Relaxed surfaces of La3Li3Sb4 (I-43d)

Miller indices refer to the conventional cell with roughly a = 10.2 Å. A slab's termination, or an adsorbate's site, needn't be the most stable one. Unless it was free, the lattice is the bulk crystal's, which may come from another functional.

A (211) slab (18 La, 18 Li and 24 Sb atoms), relaxed in r2SCAN with the first 20 atoms held:
60
Lattice="8.7188 0 0 0 14.2377 0 0 0 27.0282" pbc="T T F"
Sb 2.483 8.157 11.93
Sb 6.842 13.2 11.93
La 7.992 9.788 12.016
La 3.633 11.568 12.016
La 5.086 1.78 12.529
La 0.727 5.339 12.529
Li 5.086 8.899 12.529
Li 0.727 12.458 12.529
Li 2.18 2.67 13.043
Li 6.539 4.449 13.043
Sb 2.483 0 13.728
Sb 6.842 7.119 13.728
Sb 8.295 2.522 13.985
Sb 3.936 4.597 13.985
Li 0.727 8.009 14.071
Li 5.086 13.348 14.071
Sb 1.271 10.678 14.584
Sb 5.631 10.678 14.584
La 3.633 8.009 15.098
La 7.992 13.348 15.098
Sb 7.96 1.253 7.686
Sb 3.601 5.865 7.686
Li 5.875 7.397 7.971
Li 1.515 13.96 7.971
La 4.866 2.924 8.273
La 0.507 4.195 8.273
Li 7.875 9.544 8.677
Li 3.516 11.813 8.677
La 2.399 8.685 8.815
La 6.758 12.671 8.815
Sb 3.941 0.06 9.475
Sb 8.301 7.059 9.475
Sb 5.335 9.803 9.575
Sb 0.976 11.553 9.575
Li 6.526 1.037 9.988
Li 2.166 6.082 9.988
Sb 2.707 3.547 10.558
Sb 7.067 3.571 10.558
La 0.725 1.013 11.033
La 5.084 6.105 11.033
Sb 5.443 1.088 15.819
Sb 1.084 6.031 15.819
La 2.459 2.402 16.193
La 6.818 4.716 16.193
Li 8.125 1.907 16.628
Li 3.766 5.211 16.628
La 7.677 9.151 16.633
La 3.317 12.206 16.633
Sb 5.284 7.151 17.765
Sb 0.925 14.205 17.765
Sb 1.908 9.467 18.114
Sb 6.268 11.89 18.114
Li 4.589 9.631 18.714
Li 0.23 11.725 18.714
La 6.277 0.947 18.777
Sb 3.974 3.468 18.801
Sb 8.333 3.651 18.801
La 1.918 6.172 18.777
Li 1.676 2.03 19.483
Li 6.036 5.089 19.483

A (110) slab (24 La, 24 Li and 32 Sb atoms), relaxed in r2SCAN with the first 36 atoms held:
80
Lattice="10.0676 0 0 0 14.2377 0 0 0 29.8777" pbc="T T F"
Sb 4.3 3.559 12.121
Sb 9.334 10.678 12.121
La 7.551 4.449 12.269
Li 5.034 6.229 12.269
La 2.517 11.568 12.269
Li 0 13.348 12.269
Sb 8.285 1.038 13.159
Sb 0.734 4.597 13.159
Sb 3.251 8.157 13.159
Sb 5.768 11.716 13.159
La 5.034 0.89 14.049
Li 2.517 2.67 14.049
La 0 8.009 14.049
Li 7.551 9.788 14.049
Sb 1.783 0 14.197
Sb 6.817 7.119 14.197
La 3.775 5.339 14.939
Li 8.809 5.339 14.939
Li 3.775 12.458 14.939
La 8.809 12.458 14.939
Sb 6.817 3.559 15.681
Sb 1.783 10.678 15.681
Li 7.551 0.89 15.829
La 0 2.67 15.829
Li 2.517 8.009 15.829
La 5.034 9.788 15.829
Sb 3.251 2.522 16.719
Sb 0.734 6.081 16.719
Sb 8.285 9.64 16.719
Sb 5.768 13.2 16.719
Li 5.034 4.449 17.608
La 7.551 6.229 17.608
Li 0 11.568 17.608
La 2.517 13.348 17.608
Sb 9.334 0 17.756
Sb 4.3 7.119 17.756
Li 8.537 13.072 7.663
Li 5.126 8.731 8.015
La 8.524 5.394 8.223
Li 2.142 0.837 8.313
Sb 6.966 10.873 8.333
Sb 1.704 3.788 8.473
Li 4.401 11.844 8.959
La 4.797 3.13 9.052
La 9.999 10.21 9.067
Sb 5.693 6.225 9.424
Sb 8.05 2.629 9.528
Sb 3.038 9.536 9.573
Sb 0.449 13.309 9.57
Sb 4.215 0.127 10.379
Li 0.022 4.413 10.522
La 2.551 6.234 10.458
Sb 9.371 7.171 10.6
La 7.277 13.137 10.721
La 6.315 8.991 11.137
La 1.263 1.745 11.276
Li 6.28 1.753 11.35
Li 1.283 8.85 11.437
Li 6.317 8.947 18.44
Li 1.247 1.806 18.527
La 6.297 1.815 18.601
La 1.282 8.806 18.741
La 2.243 4.66 19.156
Sb 4.338 10.626 19.277
La 7.584 11.564 19.419
Li 5.055 13.384 19.356
Sb 9.249 3.433 19.498
Sb 3.016 0.931 20.35
Sb 5.483 4.488 20.307
Sb 8.071 8.262 20.305
Sb 0.66 11.572 20.453
La 9.831 0.43 20.826
La 4.965 7.587 20.811
Li 9.435 5.954 20.918
Sb 6.738 14.009 21.404
Sb 1.932 6.924 21.544
Li 7.176 2.722 21.565
La 3.49 12.403 21.655
Li 0.092 9.066 21.863
Li 3.503 4.725 22.215

A (100) slab (18 La, 18 Li and 24 Sb atoms), relaxed in r2SCAN with the first 28 atoms held:
60
Lattice="10.0676 0 0 0 10.0676 0 0 0 30.7414" pbc="T T F"
Li 2.517 1.258 12.12
Li 7.551 3.775 12.12
La 2.517 6.292 12.12
La 7.551 8.809 12.12
Sb 5.768 5.768 12.854
Sb 4.3 9.334 12.854
La 5.034 2.517 13.378
Li 0 7.551 13.378
Sb 8.285 1.783 13.903
Sb 1.783 3.251 13.903
La 1.258 0 14.637
Li 6.292 0 14.637
Li 3.775 5.034 14.637
La 8.809 5.034 14.637
Sb 1.783 6.817 15.371
Sb 8.285 8.285 15.371
Li 0 2.517 15.895
La 5.034 7.551 15.895
Sb 4.3 0.734 16.42
Sb 5.768 4.3 16.42
La 7.551 1.258 17.154
La 2.517 3.775 17.154
Li 7.551 6.292 17.154
Li 2.517 8.809 17.154
Sb 0.734 0.734 17.888
Sb 9.334 4.3 17.888
Li 5.034 2.517 18.412
La 0 7.551 18.412
Li 7.626 2.159 7.805
Sb 9.334 4.112 8.02
Li 2.088 4.466 8.372
La 9.963 7.037 8.874
Sb 3.193 6.983 8.997
Sb 6.911 8.163 8.955
Li 8.726 0.05 9.459
La 6.124 4.947 9.558
La 4.215 0.074 9.668
Sb 6.876 1.805 10.417
Sb 3.339 3.169 10.409
La 0.054 2.744 10.918
Li 5.056 7.511 10.862
Sb 0.701 9.439 11.327
Sb 9.284 5.775 11.614
Sb 3.229 6.935 18.985
Sb 6.942 8.252 19.03
La 3.606 0.175 19.604
Li 1.28 5.067 19.646
La 6.281 4.983 19.804
Li 8.836 10.041 19.788
Sb 3.184 3.345 20.502
Sb 6.808 1.716 20.597
La 10.013 2.533 20.573
Li 5.066 7.729 20.778
Sb 9.445 5.532 21.591
Sb 0.933 9.523 21.729
La 2.412 6.534 22.059
La 7.953 8.212 22.149
Li 2.669 1.486 22.557
Li 7.281 4.221 22.809
Sb 5.483 6.363 22.942

A (321) slab (24 La, 24 Li and 32 Sb atoms), relaxed in r2SCAN with the first 32 atoms held:
80
Lattice="8.7188 0 0 -2.9063 21.7485 0 0 0 26.4027" pbc="T T F"
Sb 5.389 12.201 11.351
La 5.086 0.388 11.52
La 6.539 5.825 11.52
Sb -0.182 8.544 11.52
Sb 4.177 8.544 11.52
Li -0.727 11.263 11.52
Li 0.727 16.7 11.52
La 0.727 2.136 11.856
Li -0.727 21.166 11.856
Sb 3.936 3.754 12.08
Sb 2.483 14.629 12.08
Li 6.539 2.913 12.529
La 2.18 11.068 12.529
Sb -1.877 16.667 12.473
Sb 1.029 19.192 12.697
La 2.18 6.408 13.201
Li 3.633 20.001 13.201
Sb -0.424 12.783 13.818
Li -0.727 7.185 13.874
La 6.539 9.903 13.874
Sb -0.424 4.434 14.042
Sb 2.724 0.777 14.21
Sb 7.084 0.777 14.21
Li 2.18 3.495 14.21
Li 3.633 8.932 14.21
La 5.086 14.37 14.21
La -2.18 19.807 14.21
Li 2.18 13.399 14.547
La 0.727 16.117 14.547
Sb 5.389 6.861 14.771
Sb 3.936 17.736 14.771
Sb 1.029 8.9 15.163
Li 3.356 17.479 7.777
Li 4.662 0.494 8.003
Li 7.273 5.082 8.271
Sb 5.068 6.719 8.348
La 5.028 21.376 8.468
Li 0.513 2.84 8.579
Sb 5.615 16.18 8.81
Sb 1.091 16.271 8.801
Sb 2.377 19.86 8.818
La 3.766 3.688 8.922
La 3.196 14.07 9.021
Sb 2.263 0.761 9.147
La 1.94 8.172 9.144
Sb 0.976 11.352 9.173
Sb 6.699 2.447 9.403
La 6.461 9.515 9.453
Li 3.58 10.858 9.809
La -0.654 18.715 9.771
Sb 0.973 5.192 9.86
Li 3.601 6.091 10.547
La -0.694 14.205 10.502
La 3.76 17.747 11.149
Li 5.122 14.963 11.194
Sb 5.46 20.548 11.304
Sb 3.948 11.332 15.247
Li -2.177 16.882 15.229
La 5.11 3.348 15.53
La 1.89 20.596 15.914
La 0.428 1.754 16.429
Sb 2.521 5.207 16.735
Sb -0.526 18.432 16.663
La -0.621 6.34 16.788
La -0.155 12.476 16.849
Sb 2.349 14.658 16.998
La 3.944 8.317 17.052
Sb 6.602 14.849 17.055
Li 4.512 12.957 17.425
Sb 4.843 20.733 17.539
Sb 6.767 9.576 17.692
La 4.831 17.53 17.651
Li 0.573 9.312 17.804
Sb 3.397 1.239 17.868
Li 0.186 16.115 17.927
Li -1.164 20.677 18.109
Sb 7.116 3.678 18.168
Li 6.106 1.076 18.523
Li 4.364 3.696 18.688
Li 1.191 3.79 18.783
